Relaxed structures from a DFT study of interstitial H near the interface of Al2O3 on Al0.25Ga0.75N(0001)

They can include metastable forms and reference structures, such as a clean host or a free molecule. Learned potentials proposed many of the starting structures, and made any amorphous part.

A periodic cell (Al71Ga56H5N75O79, net moment 1 μB), relaxed in r2SCAN:
286
Lattice="11.4785 0 0 -0.4415 11.47 0 -0.3357 -0.4538 23.5157" pbc="T T T"
N 3.489 0.888 0.018
N 5.575 3.18 0.041
N 2.527 4.002 0.125
N 10.947 4.797 0.116
N 7.842 5.497 0.07
N 0.799 10.093 0.064
N 0.353 1.684 0.199
N 8.721 2.4 0.154
N 4.709 6.292 0.207
N 6.918 8.595 0.188
N 6.533 0.166 0.318
N 1.733 7.083 0.28
N 10.038 7.845 0.33
N 3.945 9.33 0.258
N 9.111 10.923 0.333
Al 5.172 1.46 0.73
Ga 2.179 2.18 0.725
Ga 7.347 3.721 0.69
Ga 10.473 3.008 0.752
Ga 4.32 4.466 0.77
Ga 1.217 5.256 0.808
Ga 9.568 6.001 0.813
Ga 6.537 6.764 0.784
Al 3.484 7.575 0.848
Ga 2.562 10.625 0.762
Ga 10.953 11.341 0.809
Al 8.28 0.721 0.883
Ga 0.352 8.354 0.854
Ga 8.664 9.093 0.903
Al 5.663 9.838 0.863
N 5.167 1.393 2.674
N 2.149 2.169 2.701
N 10.511 2.97 2.706
N 7.394 3.727 2.69
N 4.312 4.49 2.73
N 6.519 6.799 2.739
N 3.394 7.56 2.735
N 5.657 9.893 2.749
N 2.548 10.669 2.724
N 8.236 0.684 2.762
N 1.235 5.304 2.76
N 9.608 6.014 2.767
N 0.39 8.307 2.795
N 8.721 9.091 2.819
N 10.945 11.372 2.752
Al 6.499 0.184 3.343
Al 3.439 0.933 3.338
Ga 5.635 3.193 3.323
Ga 2.544 3.975 3.345
Ga 3.866 9.364 3.349
Ga 0.362 1.699 3.355
Ga 8.731 2.476 3.356
Ga 10.946 4.746 3.382
Ga 7.828 5.502 3.361
Ga 4.749 6.283 3.355
Al 1.679 7.045 3.377
Ga 10.065 7.807 3.384
Ga 6.948 8.58 3.408
Ga 0.805 10.116 3.398
Ga 9.159 10.892 3.394
N 6.519 0.178 5.243
N 3.404 0.896 5.255
N 0.311 1.722 5.314
N 8.783 2.475 5.316
N 5.644 3.213 5.282
N 2.543 3.975 5.298
N 10.926 4.704 5.343
N 7.81 5.543 5.315
N 4.795 6.313 5.312
N 1.664 7.034 5.275
N 10.033 7.837 5.335
N 3.839 9.386 5.301
N 0.824 10.126 5.344
N 9.17 10.838 5.347
N 6.988 8.56 5.359
Ga 8.284 0.679 5.928
Ga 5.174 1.428 5.905
Ga 2.098 2.19 5.947
Al 10.503 2.957 5.95
Ga 7.415 3.732 5.92
Ga 4.319 4.505 5.892
Ga 9.605 6.025 5.924
Al 6.53 6.805 5.912
Ga 3.428 7.58 5.916
Ga 0.346 8.325 5.937
Al 8.734 9.085 5.933
Ga 5.633 9.867 5.916
Al 2.551 10.632 5.925
Ga 11.387 -0.082 5.96
Ga 1.222 5.252 5.95
N 4.272 4.494 7.835
N 6.536 6.805 7.8
N 8.757 9.096 7.83
N 2.571 10.605 7.825
N -0.058 -0.05 7.918
N 8.287 0.705 7.888
N 5.162 1.443 7.857
N 2.061 2.225 7.926
N 10.5 2.903 7.862
N 7.442 3.698 7.875
N 1.253 5.22 7.926
N 9.621 6.012 7.867
N 3.435 7.622 7.869
N 0.351 8.314 7.886
N 5.589 9.874 7.865
Ga 5.631 3.234 8.443
Ga 4.761 6.298 8.416
Ga 6.967 8.615 8.443
Ga 6.504 0.191 8.506
Ga 3.398 0.918 8.516
Al 0.333 1.688 8.544
Al 8.751 2.447 8.467
Al 2.575 3.966 8.481
Ga 10.909 4.718 8.508
Ga 7.843 5.522 8.472
Ga 1.681 7.048 8.502
Ga 10.063 7.792 8.513
Al 3.86 9.377 8.47
Ga 0.81 10.096 8.53
Ga 9.197 10.883 8.503
N 4.77 6.28 10.335
N 8.78 2.464 10.353
N 5.608 3.268 10.38
N 2.658 3.975 10.394
N 7.817 5.534 10.422
N 6.946 8.693 10.378
N 3.867 9.415 10.366
N 6.464 0.204 10.47
N 3.37 0.882 10.487
N 0.306 1.682 10.496
N 10.878 4.693 10.481
N 1.694 7.015 10.473
N 10.074 7.76 10.462
N 0.848 10.055 10.491
N 9.217 10.883 10.451
Ga 7.409 3.713 10.922
Ga 1.237 5.192 10.893
Ga 5.123 1.512 11.036
Al 10.461 2.928 11.049
Al 4.388 4.562 10.985
Ga 6.506 6.861 10.963
Ga 3.491 7.6 10.978
Ga 8.755 9.104 11.005
Al 5.605 9.903 10.987
Ga 8.283 0.682 11.069
Ga 2.089 2.223 11.069
Al 2.554 10.584 11.125
Ga -0.057 -0.181 11.184
Ga 9.547 6.009 11.178
Ga 0.361 8.261 11.151
H 2.154 8.794 12.467
H 8.319 0.688 12.604
O 4.755 4.76 12.745
O 1.164 4.986 12.726
O 6.616 7.331 12.732
O 5.354 9.889 12.73
O 7.343 3.362 12.758
O 3.913 7.446 12.779
O 9.07 8.965 12.831
O 4.737 2.028 12.861
O 10.41 2.97 12.877
O 2.62 10.855 12.929
O 1.871 2.422 12.992
O 9.014 6.101 13.013
O -0.224 10.724 12.99
O 0.199 7.855 13.067
Al 5.698 3.391 13.627
Al 8.172 7.641 13.563
Al 0.516 3.557 13.676
Al 5.34 8.271 13.702
Al 8.768 2.845 13.751
Al 3.997 6.005 13.818
Al 0.83 6.36 13.795
Al 4.204 10.724 13.829
Al 3.319 2.181 13.997
Al 10.576 9.202 13.951
Al 1.142 11.187 14.205
O 8.68 1.28 14.632
O -0.367 5.337 14.605
O 2.407 6.176 14.655
O 5.536 0.401 14.827
O 4.136 3.573 14.842
Al 9.333 5.694 14.804
O 6.969 8.554 14.763
O 5.109 6.758 14.931
O 4.249 9.294 14.862
O 3.072 0.734 15.038
O 9.598 7.595 14.995
O 0.419 0.817 15.056
O 6.672 2.914 15.098
O 9.024 3.942 15.062
O 0.762 9.67 15.127
O 9.476 10.193 15.125
Al 10.155 0.449 15.272
Al 7.036 1.09 15.447
O 0.872 3.356 15.41
O 7.528 5.845 15.532
Al 8.003 9.541 15.852
Al 6.515 7.228 16.022
Al 7.496 4.135 16.19
Al -0.11 4.741 16.34
Al 4.496 0.765 16.365
Al 2.355 6.362 16.425
O 7.265 11.011 16.417
Al 0.554 1.931 16.558
Al 4.349 3.881 16.589
Al 4.033 9.034 16.557
O 2.516 8.11 16.735
O 10.307 1.28 16.795
O 9.749 5.689 16.826
Al 0.994 9.126 16.778
O 0.737 6.152 16.876
Al 9.653 7.473 16.911
O 6.144 1.34 17.048
O 7.989 8.167 16.99
O 3.819 2.288 17.142
O 5.929 4.433 17.238
O 5.312 7.951 17.226
O 3.266 5.13 17.298
O 10.81 8.784 17.3
O 3.948 10.664 17.298
O -0.208 3.411 17.556
O 8.484 3.703 17.675
Al 7.158 0.292 17.942
O 1.509 1.324 17.994
Al 9.606 2.387 17.962
O 1.57 9.813 18.37
Al 9.077 5.25 18.562
O 8.481 1.111 18.662
Al 3.275 2.245 18.823
O 9.726 7.124 18.867
Al 5.064 7.584 18.948
Al 10.273 9.209 18.977
Al 1.518 -0.078 19.105
Al 5.889 4.55 19.06
O 5.896 10.705 19.094
O 2.104 3.597 19.213
Al 2.92 5.228 19.248
O 8.676 10.022 19.208
Al 4.079 10.573 19.218
O -0.636 10.924 19.186
Al 0.276 3.365 19.34
O 4.645 5.922 19.313
O 3.739 8.733 19.267
O 1.682 6.567 19.361
O 3.399 0.532 19.473
O 10.554 2.064 19.489
O 4.791 3.193 19.538
O 10.641 4.846 19.5
Al 1.942 8.371 19.53
Al 9.843 0.392 19.569
O 7.527 5.129 19.579
Al -0.184 6.578 19.698
Al 7.104 9.602 19.725
O 6.494 8.008 19.809
O 0.117 8.434 19.957
O 1.578 -0.34 21.023
O 6.707 1.989 21.223
O 0.541 3.526 21.223
O 3.035 5.043 21.179
O 3.978 10.532 21.195
O 9.288 0.525 21.295
O 3.397 2.206 21.43
Al 5.221 2.852 21.424
O 5.788 4.678 21.425
O 2.043 8.589 21.351
O 8.927 3.766 21.474
Al 7.585 5.047 21.517
O 10.814 6.29 21.463
O 7.226 9.676 21.497
Al 3.178 0.379 21.554
O 8.014 6.843 21.609
O 4.816 7.559 21.6
O 10.013 9.197 21.623
Al 0.467 9.52 21.63
Al 10.586 4.465 21.715
Al 8.327 2.036 21.772
Al 2.232 3.558 21.759
Al 6.618 7.992 21.758
Al 4.461 5.813 21.854
Al 3.665 8.923 21.908
Al 9.623 7.46 22.019
Al 8.739 10.394 22.031
H 0.012 1.208 22.693
H 6.226 -0.306 22.808
H 1.362 6.65 22.775

A periodic cell (Al71Ga56H5N75O79, net moment 1 μB), relaxed in r2SCAN:
286
Lattice="11.4785 0 0 -0.4415 11.47 0 -0.3357 -0.4538 23.5157" pbc="T T T"
N 3.497 0.893 0.014
N 5.581 3.185 0.022
N 8.725 2.403 0.14
N 2.529 4.006 0.116
N 10.951 4.803 0.121
N 7.847 5.502 0.055
N 0.804 10.099 0.062
N 0.358 1.689 0.191
N 4.715 6.296 0.197
N 6.926 8.601 0.18
N 6.539 0.17 0.31
N 1.738 7.087 0.273
N 10.046 7.851 0.322
N 3.957 9.335 0.262
N 9.118 10.928 0.326
Al 5.179 1.465 0.726
Ga 2.181 2.184 0.724
Ga 7.353 3.726 0.684
Ga 10.476 3.009 0.75
Ga 4.323 4.468 0.764
Ga 1.224 5.261 0.81
Ga 9.57 6.009 0.814
Ga 6.543 6.769 0.78
Al 3.489 7.578 0.846
Ga 2.568 10.63 0.764
Ga 10.959 11.348 0.81
Al 8.285 0.726 0.877
Ga 0.359 8.359 0.855
Ga 8.671 9.098 0.901
Al 5.673 9.843 0.865
N 5.168 1.397 2.665
N 2.149 2.171 2.695
N 10.511 2.973 2.699
N 7.393 3.73 2.678
N 4.311 4.492 2.719
N 6.518 6.802 2.731
N 3.393 7.562 2.729
N 5.659 9.897 2.746
N 2.548 10.673 2.719
N 10.944 11.375 2.749
N 8.235 0.687 2.753
N 1.235 5.308 2.757
N 9.606 6.018 2.762
N 0.391 8.31 2.792
N 8.721 9.095 2.814
Al 6.499 0.188 3.338
Al 3.44 0.936 3.334
Ga 5.634 3.197 3.317
Ga 2.544 3.978 3.341
Ga 4.747 6.285 3.349
Ga 3.865 9.367 3.345
Ga 0.361 1.702 3.353
Ga 8.73 2.479 3.351
Ga 10.945 4.749 3.378
Ga 7.826 5.504 3.357
Al 1.678 7.048 3.374
Ga 10.065 7.811 3.384
Ga 6.948 8.582 3.405
Ga 0.804 10.119 3.397
Ga 9.158 10.896 3.392
N 6.514 0.179 5.237
N 3.4 0.896 5.25
N 0.305 1.723 5.311
N 8.777 2.476 5.309
N 5.639 3.214 5.275
N 2.538 3.976 5.292
N 10.92 4.705 5.338
N 7.803 5.544 5.309
N 4.787 6.314 5.306
N 1.657 7.036 5.271
N 10.027 7.84 5.334
N 3.831 9.387 5.296
N 0.819 10.128 5.342
N 9.163 10.838 5.344
N 6.981 8.561 5.356
Ga 8.277 0.681 5.921
Ga 5.17 1.43 5.899
Ga 2.092 2.192 5.94
Al 10.496 2.957 5.943
Ga 7.409 3.732 5.913
Ga 4.312 4.505 5.886
Ga 1.216 5.254 5.945
Ga 9.599 6.025 5.917
Al 6.52 6.804 5.903
Ga 3.421 7.581 5.911
Ga 0.341 8.327 5.934
Al 8.726 9.086 5.928
Ga 5.623 9.87 5.909
Al 2.545 10.633 5.921
Ga 11.381 -0.081 5.955
N 4.26 4.49 7.83
N 6.519 6.801 7.791
N 8.739 9.096 7.829
N 2.559 10.606 7.825
N -0.069 -0.052 7.918
N 8.273 0.704 7.884
N 5.154 1.444 7.853
N 2.049 2.225 7.924
N 10.487 2.9 7.856
N 7.431 3.697 7.869
N 1.244 5.222 7.925
N 9.61 6.009 7.863
N 3.42 7.623 7.866
N 0.339 8.316 7.887
N 5.57 9.876 7.86
Ga 5.621 3.234 8.434
Ga 4.741 6.295 8.403
Ga 6.941 8.612 8.422
Ga 6.492 0.189 8.499
Ga 3.39 0.921 8.504
Al 0.321 1.688 8.533
Al 8.739 2.445 8.457
Al 2.563 3.966 8.474
Ga 10.901 4.714 8.499
Ga 7.83 5.521 8.457
Ga 1.668 7.049 8.502
Ga 10.05 7.79 8.498
Al 3.844 9.375 8.466
Ga 0.798 10.097 8.527
Ga 9.183 10.886 8.49
N 8.766 2.46 10.345
N 4.74 6.274 10.326
N 5.597 3.268 10.377
N 2.644 3.972 10.393
N 7.797 5.535 10.411
N 6.902 8.682 10.362
N 3.839 9.407 10.371
N 9.199 10.876 10.448
N 6.45 0.196 10.472
N 3.365 0.887 10.484
N 0.29 1.675 10.493
N 10.865 4.688 10.48
N 1.673 7.023 10.49
N 10.05 7.759 10.46
N 0.839 10.049 10.509
Ga 7.4 3.713 10.907
Ga 1.222 5.19 10.884
Ga 6.473 6.851 10.934
Ga 8.705 9.093 10.936
Ga 5.118 1.514 11.027
Ga 2.073 2.22 11.049
Al 10.447 2.923 11.034
Al 4.372 4.558 10.974
Ga 3.473 7.588 10.974
Al 5.576 9.9 10.986
Ga 8.267 0.68 11.06
Ga 0.333 8.259 11.131
Al 2.546 10.599 11.097
Ga -0.075 -0.191 11.176
Ga 9.526 6 11.159
H 8.299 0.702 12.597
O 4.74 4.767 12.735
O 1.169 4.981 12.729
O 6.508 7.3 12.718
O 5.311 9.883 12.735
O 7.346 3.372 12.752
O 3.807 7.458 12.796
O 8.918 8.935 12.78
O 4.743 2.039 12.867
O 10.407 2.961 12.869
O 2.578 10.794 12.908
O 1.851 2.383 13
O 8.964 6.098 13.003
O -0.256 10.667 13.038
O 0.21 7.915 13.112
Al 8.053 7.589 13.53
Al 5.709 3.41 13.61
Al 8.769 2.842 13.736
Al 0.504 3.552 13.656
Al 5.255 8.267 13.69
Al 3.959 5.995 13.814
Al 0.812 6.364 13.781
Al 10.374 9.134 13.806
Al 4.172 10.751 13.821
Al 3.33 2.234 13.983
Al 1.611 -0.181 14.116
O 8.694 1.276 14.626
O -0.384 5.349 14.595
O 2.372 6.19 14.675
O 5.561 0.371 14.828
O 4.13 3.621 14.838
Al 9.315 5.701 14.78
O 6.922 8.547 14.752
H 1.898 9.176 14.777
O 5.058 6.771 14.937
O 9.586 7.616 14.949
O 4.149 9.3 14.857
O 3.114 0.76 14.976
O 9.017 3.945 15.048
O 0.445 0.735 15.109
O 6.663 2.909 15.09
O 9.493 10.163 15.095
O 1.218 9.732 15.202
Al 10.156 0.427 15.272
Al 7.05 1.087 15.435
O 0.835 3.331 15.388
O 7.505 5.847 15.486
Al 7.994 9.524 15.823
Al 6.494 7.218 16.007
Al 7.495 4.134 16.174
Al -0.133 4.734 16.323
Al 4.518 0.765 16.355
Al 2.343 6.332 16.448
O 7.297 11.007 16.403
Al 0.554 1.92 16.569
Al 4.364 3.883 16.59
Al 4.057 9.033 16.573
O 10.306 1.276 16.783
O 9.727 5.711 16.797
O 2.544 8.078 16.783
O 0.721 6.135 16.892
Al 9.685 7.498 16.88
Al 1.082 9.129 16.914
O 6.164 1.331 17.039
O 8.01 8.162 16.96
O 3.833 2.282 17.126
O 5.943 4.442 17.232
O 5.335 7.96 17.228
O 10.865 8.832 17.246
O 3.269 5.112 17.303
O 3.953 10.665 17.294
O -0.207 3.406 17.543
O 8.494 3.706 17.655
Al 7.179 0.283 17.933
O 1.522 1.311 17.984
Al 9.611 2.387 17.955
O 1.629 9.828 18.443
Al 9.078 5.256 18.534
O 8.494 1.112 18.655
Al 3.289 2.25 18.815
O 9.77 7.188 18.823
Al 5.087 7.586 18.955
Al 10.282 9.193 18.973
Al 1.531 -0.057 19.137
Al 5.902 4.559 19.065
O 5.907 10.702 19.082
O 2.104 3.593 19.202
O 8.688 10.024 19.179
Al 4.087 10.578 19.228
O -0.618 10.915 19.176
Al 0.274 3.387 19.334
Al 2.941 5.216 19.254
O 4.659 5.927 19.298
O 3.765 8.731 19.274
O 10.644 4.875 19.445
O 1.707 6.565 19.364
O 3.413 0.545 19.472
O 10.571 2.065 19.477
O 4.79 3.206 19.521
Al 9.859 0.389 19.559
O 7.545 5.146 19.559
Al 1.98 8.356 19.583
Al -0.166 6.584 19.681
Al 7.121 9.607 19.72
O 6.521 8.01 19.801
O 0.147 8.435 19.949
O 1.587 -0.325 21.032
O 6.718 2.005 21.198
O 0.542 3.559 21.206
O 3.054 5.04 21.169
O 3.986 10.538 21.191
O 9.298 0.528 21.28
O 3.403 2.215 21.422
Al 5.23 2.857 21.427
O 5.803 4.687 21.398
O 10.815 6.29 21.44
O 2.06 8.596 21.376
O 8.942 3.773 21.458
Al 7.6 5.056 21.515
O 7.243 9.683 21.488
Al 3.189 0.391 21.565
O 8.029 6.851 21.596
O 4.83 7.565 21.588
O 10.026 9.202 21.602
Al 0.477 9.532 21.64
Al 10.591 4.474 21.741
Al 8.335 2.041 21.761
Al 2.235 3.564 21.756
Al 6.634 7.998 21.758
Al 4.476 5.818 21.852
Al 3.687 8.932 21.923
Al 9.636 7.466 22.016
Al 8.753 10.401 22.029
H 0.015 1.208 22.684
H 6.232 -0.303 22.8
H 1.368 6.654 22.768

A periodic cell (Al71Ga56H5N75O79, net moment 1 μB), relaxed in r2SCAN:
286
Lattice="11.4785 0 0 -0.4415 11.47 0 -0.3357 -0.4538 23.5157" pbc="T T T"
N 3.492 0.881 0.004
N 5.574 3.178 0.019
N 8.719 2.397 0.141
N 2.527 3.999 0.121
N 10.948 4.796 0.12
N 7.841 5.495 0.055
N 0.798 10.089 0.053
N 0.354 1.683 0.189
N 4.709 6.292 0.197
N 6.913 8.593 0.18
N 6.533 0.163 0.31
N 1.734 7.08 0.274
N 10.038 7.846 0.319
N 3.948 9.328 0.267
N 9.113 10.921 0.323
Al 5.173 1.458 0.724
Ga 2.177 2.176 0.726
Ga 7.348 3.719 0.687
Ga 10.472 3.004 0.752
Ga 4.32 4.463 0.768
Ga 1.219 5.255 0.814
Ga 9.566 6.002 0.815
Ga 6.538 6.762 0.783
Ga 2.559 10.625 0.767
Ga 10.954 11.342 0.808
Al 8.281 0.72 0.879
Al 3.482 7.569 0.853
Ga 0.352 8.35 0.854
Ga 8.663 9.092 0.901
Al 5.666 9.838 0.87
N 5.165 1.393 2.664
N 2.149 2.167 2.695
N 10.509 2.969 2.7
N 7.39 3.727 2.679
N 4.311 4.49 2.721
N 6.516 6.799 2.732
N 3.391 7.558 2.733
N 5.656 9.893 2.748
N 2.546 10.669 2.72
N 10.943 11.371 2.746
N 8.233 0.684 2.754
N 1.234 5.304 2.759
N 9.604 6.014 2.762
N 0.388 8.306 2.79
N 8.718 9.091 2.812
Al 6.497 0.185 3.34
Al 3.439 0.932 3.336
Ga 5.633 3.193 3.321
Ga 2.543 3.975 3.344
Ga 0.36 1.698 3.354
Ga 8.729 2.476 3.353
Ga 10.943 4.745 3.381
Ga 7.824 5.501 3.36
Ga 4.747 6.282 3.356
Al 1.677 7.045 3.378
Ga 10.063 7.807 3.385
Ga 6.947 8.579 3.408
Ga 3.864 9.364 3.35
Ga 0.801 10.115 3.398
Ga 9.157 10.892 3.392
N 6.516 0.178 5.238
N 3.402 0.895 5.251
N 0.308 1.722 5.311
N 8.779 2.476 5.31
N 5.641 3.213 5.278
N 2.541 3.976 5.296
N 10.922 4.705 5.34
N 7.805 5.544 5.312
N 4.791 6.314 5.311
N 1.66 7.035 5.274
N 10.029 7.839 5.334
N 3.835 9.386 5.299
N 0.822 10.127 5.343
N 9.166 10.837 5.344
N 6.984 8.56 5.357
Ga 8.28 0.681 5.923
Ga 5.172 1.429 5.901
Ga 2.095 2.191 5.942
Al 10.499 2.957 5.944
Ga 7.411 3.732 5.916
Ga 4.316 4.506 5.891
Ga 1.219 5.254 5.948
Ga 9.601 6.025 5.919
Al 6.525 6.806 5.91
Ga 3.424 7.58 5.917
Ga 0.343 8.326 5.937
Al 8.729 9.086 5.93
Ga 5.628 9.868 5.913
Al 2.547 10.632 5.922
Ga 11.383 -0.082 5.957
N 4.268 4.495 7.836
N 6.528 6.808 7.8
N 8.747 9.1 7.828
N 2.566 10.606 7.824
N -0.061 -0.049 7.918
N 8.28 0.708 7.883
N 5.159 1.446 7.854
N 2.056 2.228 7.925
N 10.493 2.903 7.857
N 7.437 3.7 7.873
N 1.25 5.224 7.928
N 9.614 6.013 7.863
N 3.428 7.625 7.873
N 0.344 8.316 7.888
N 5.58 9.876 7.864
Ga 5.628 3.236 8.436
Ga 4.753 6.3 8.413
Ga 6.956 8.619 8.437
Ga 6.501 0.191 8.499
Ga 3.396 0.921 8.503
Al 0.327 1.691 8.533
Al 8.746 2.448 8.459
Al 2.57 3.97 8.475
Ga 10.904 4.718 8.499
Ga 7.837 5.525 8.463
Ga 1.674 7.05 8.506
Ga 10.053 7.794 8.5
Al 3.853 9.379 8.469
Ga 0.805 10.097 8.528
Ga 9.19 10.888 8.492
N 8.775 2.465 10.348
N 4.761 6.282 10.339
N 5.606 3.271 10.381
N 2.654 3.979 10.394
N 7.807 5.539 10.418
N 6.927 8.699 10.379
N 3.852 9.415 10.372
N 9.209 10.887 10.443
N 6.462 0.202 10.468
N 3.373 0.887 10.482
N 0.302 1.686 10.489
N 10.87 4.695 10.478
N 1.686 7.025 10.494
N 10.055 7.764 10.454
N 0.847 10.05 10.501
Ga 7.408 3.717 10.911
Ga 1.228 5.192 10.883
Ga 6.498 6.866 10.95
Ga 5.129 1.512 11.021
Ga 2.087 2.223 11.042
Al 10.456 2.93 11.035
Al 4.383 4.562 10.975
Ga 3.486 7.599 10.97
Ga 8.738 9.111 10.979
Al 5.589 9.911 10.992
Ga 8.278 0.684 11.062
Ga 0.334 8.262 11.129
Al 2.549 10.6 11.103
Ga -0.065 -0.177 11.165
Ga 9.536 6.011 11.162
H 8.306 0.699 12.598
O 4.747 4.761 12.744
O 1.137 4.962 12.728
O 6.575 7.337 12.729
O 5.32 9.91 12.742
O 7.354 3.382 12.757
O 3.857 7.489 12.791
O 9.036 8.974 12.816
O 4.762 2.017 12.861
O 10.418 2.963 12.874
O 2.581 10.787 12.909
O 1.889 2.394 12.988
O 8.991 6.121 13.007
O -0.26 10.734 12.988
O 0.218 7.893 13.059
Al 8.134 7.652 13.542
Al 5.713 3.395 13.616
Al 0.541 3.501 13.644
Al 8.778 2.861 13.744
Al 0.798 6.363 13.748
Al 5.311 8.297 13.686
Al 3.996 6.025 13.783
Al 4.158 10.764 13.832
Al 10.537 9.207 13.899
Al 3.346 2.175 13.977
Al 1.141 11.187 14.149
O 8.697 1.294 14.628
O -0.385 5.426 14.638
O 2.389 6.187 14.631
O 5.566 0.39 14.834
O 4.15 3.555 14.844
Al 9.314 5.722 14.781
O 6.938 8.569 14.757
O 5.077 6.778 14.929
O 4.209 9.319 14.885
O 3.127 0.698 14.989
O 0.45 0.827 15.04
O 9.549 7.624 14.995
O 6.686 2.92 15.094
O 9.042 3.962 15.059
O 0.786 9.684 15.116
O 9.482 10.204 15.11
Al 10.177 0.459 15.241
Al 7.061 1.095 15.439
O 0.851 3.383 15.391
O 7.514 5.845 15.522
H 2.513 8.292 15.453
Al 8.006 9.543 15.833
Al 6.505 7.226 16.003
Al 7.511 4.135 16.189
Al -0.149 4.758 16.332
Al 4.53 0.787 16.353
Al 2.34 6.228 16.393
O 2.506 8.154 16.435
O 7.267 11.006 16.414
Al 0.561 1.943 16.545
Al 4.394 3.854 16.585
Al 4.15 9.12 16.605
O 10.323 1.279 16.772
O 9.733 5.713 16.846
Al 0.867 9.24 16.783
O 0.749 6.14 16.919
Al 9.604 7.487 16.914
O 6.171 1.359 17.044
O 7.95 8.174 16.986
O 3.826 2.276 17.136
O 5.952 4.425 17.246
O 5.309 7.939 17.229
O 3.299 5.101 17.286
O 10.742 8.814 17.301
O 3.972 10.71 17.318
O -0.204 3.413 17.541
O 8.501 3.698 17.669
Al 7.177 0.301 17.938
Al 9.626 2.382 17.948
O 1.517 1.298 17.961
O 1.578 9.779 18.32
Al 9.072 5.243 18.565
O 8.503 1.114 18.651
Al 3.281 2.242 18.822
O 9.723 7.164 18.883
Al 5.07 7.575 18.962
Al 10.239 9.177 19.02
Al 1.522 -0.087 19.094
Al 5.897 4.542 19.074
O 5.902 10.72 19.093
O 2.101 3.593 19.185
O 3.723 8.733 19.165
O 8.666 10.035 19.204
Al 4.096 10.59 19.244
O -0.628 10.898 19.173
Al 0.276 3.38 19.333
Al 2.935 5.211 19.264
O 4.649 5.916 19.298
O 1.712 6.574 19.34
O 3.391 0.524 19.464
O 10.583 2.055 19.472
O 4.782 3.192 19.528
O 10.649 4.863 19.463
Al 9.859 0.388 19.561
O 7.534 5.132 19.575
Al 1.946 8.366 19.555
Al -0.179 6.577 19.689
Al 7.102 9.616 19.734
O 6.497 8.021 19.802
O 0.139 8.428 19.949
O 1.587 -0.36 21.001
O 6.714 1.998 21.197
O 0.544 3.547 21.206
O 3.04 5.033 21.168
O 3.979 10.513 21.173
O 9.295 0.526 21.282
O 3.389 2.201 21.411
Al 5.224 2.847 21.436
O 5.789 4.68 21.401
O 10.816 6.286 21.449
O 2.062 8.589 21.35
O 8.938 3.767 21.459
Al 7.59 5.047 21.525
O 7.225 9.682 21.499
Al 3.173 0.375 21.556
O 8.012 6.846 21.596
O 4.808 7.562 21.567
O 10.01 9.193 21.584
Al 0.471 9.516 21.637
Al 10.59 4.465 21.739
Al 8.33 2.037 21.765
Al 2.23 3.553 21.766
Al 6.62 7.994 21.763
Al 4.463 5.811 21.855
Al 3.672 8.922 21.938
Al 9.623 7.455 22.013
Al 8.743 10.398 22.027
H 0.009 1.206 22.682
H 6.231 -0.312 22.801
H 1.363 6.644 22.769
